Relaxed surfaces of MgBi2O6 (P-31m)

Miller indices refer to the conventional cell with roughly a = 5.5 Å, c = 4.7 Å. A slab's termination, or an adsorbate's site, needn't be the most stable one. Unless it was free, the lattice is the bulk crystal's, which may come from another functional.

A (0001) slab with OH added as an adsorbate (4 Bi, 1 H, 2 Mg and 13 O atoms, net moment 1 μB), relaxed in r2SCAN with the first 9 atoms held:
20
Lattice="5.5888 0 0 -2.7944 4.8401 0 0 0 22.0632" pbc="T T F"
O 3.715 0 6.363
O 0.937 1.623 6.363
O -1.857 3.217 6.363
Mg 0 0 7.397
Bi 2.794 1.613 7.388
Bi 0 3.227 7.388
O 1.874 0 8.416
O -0.937 1.623 8.416
O 1.857 3.217 8.416
O 0.893 1.65 11.139
O -1.772 3.174 11.133
O 0.903 4.668 11.129
Bi 2.817 1.534 11.958
Mg 2.814 4.79 12.035
Bi 0.004 3.168 12.422
O 1.833 0.05 13.138
O 4.595 1.462 13.13
O 2.025 3.155 13.136
O 0.503 3.125 14.748
H 0.716 2.199 14.96

A (0001) slab with OH added as an adsorbate (4 Bi, 1 H, 2 Mg and 13 O atoms, net moment 0.8 μB), relaxed in r2SCAN with the first 9 atoms held:
20
Lattice="5.5888 0 0 -2.7944 4.8401 0 0 0 22.0632" pbc="T T F"
O 3.715 0 6.363
O 0.937 1.623 6.363
O -1.857 3.217 6.363
Mg 0 0 7.397
Bi 2.794 1.613 7.388
Bi 0 3.227 7.388
O 1.874 0 8.416
O -0.937 1.623 8.416
O 1.857 3.217 8.416
O 3.842 0.234 11.079
O 3.612 3.382 11.132
O 1.136 1.351 11.164
Bi 0.123 3.188 11.69
Mg 5.527 0.047 12.193
Bi 2.91 1.73 12.212
O -0.825 1.8 13.124
O 1.774 3.215 13.126
O 2.453 0.054 13.585
O 1.065 0.052 13.966
H 0.958 0.868 14.484

A (0001) slab (4 Bi, 2 Mg and 12 O atoms), relaxed in r2SCAN with the first 9 atoms held:
18
Lattice="5.5888 0 0 -2.7944 4.8401 0 0 0 22.0632" pbc="T T F"
O 3.715 0 6.363
O 0.937 1.623 6.363
O -1.857 3.217 6.363
Mg 0 0 7.397
Bi 2.794 1.613 7.388
Bi 0 3.227 7.388
O 1.874 0 8.416
O -0.937 1.623 8.416
O 1.857 3.217 8.416
O 0.901 1.576 11.062
O 3.696 3.172 11.063
O 0.887 4.793 11.063
Bi 2.759 1.567 12.089
Bi -0.035 3.18 12.089
Mg 2.759 4.793 12.081
O 4.616 1.576 13.113
O 1.822 3.169 13.113
O -0.955 4.793 13.113

A (0001) slab with OH added as an adsorbate (4 Bi, 1 H, 2 Mg and 13 O atoms, net moment 1 μB), relaxed in HSE06+D4 with the first 9 atoms held:
20
Lattice="5.5888 0 0 -2.7944 4.8401 0 0 0 22.0632" pbc="T T F"
O 3.715 0 6.363
O 0.937 1.623 6.363
O -1.857 3.217 6.363
Mg 0 0 7.397
Bi 2.794 1.613 7.388
Bi 0 3.227 7.388
O 1.874 0 8.416
O -0.937 1.623 8.416
O 1.857 3.217 8.416
O 3.905 0.093 11.013
O 1.109 1.416 11.017
O 3.419 3.161 11.069
Bi -0.062 3.165 11.504
Mg 0.061 0.001 12.127
Bi 2.865 1.478 12.162
O -0.827 1.689 13.009
O -0.825 4.684 13.002
O 1.799 3.148 13.176
H 0.494 2.63 14.415
O 1.384 3.015 14.516

A (0001) slab (4 Bi, 2 Mg and 12 O atoms), relaxed in HSE06+D4 with the first 9 atoms held:
18
Lattice="5.5888 0 0 -2.7944 4.8401 0 0 0 22.0632" pbc="T T F"
O 3.715 0 6.363
O 0.937 1.623 6.363
O -1.857 3.217 6.363
Mg 0 0 7.397
Bi 2.794 1.613 7.388
Bi 0 3.227 7.388
O 1.874 0 8.416
O -0.937 1.623 8.416
O 1.857 3.217 8.416
O 3.704 0 10.979
O 0.942 1.632 10.979
O -1.852 3.208 10.979
Mg 0 0 11.984
Bi 2.794 1.613 11.981
Bi 0 3.227 11.981
O 1.886 0 12.985
O -0.943 1.633 12.985
O 1.851 3.207 12.985
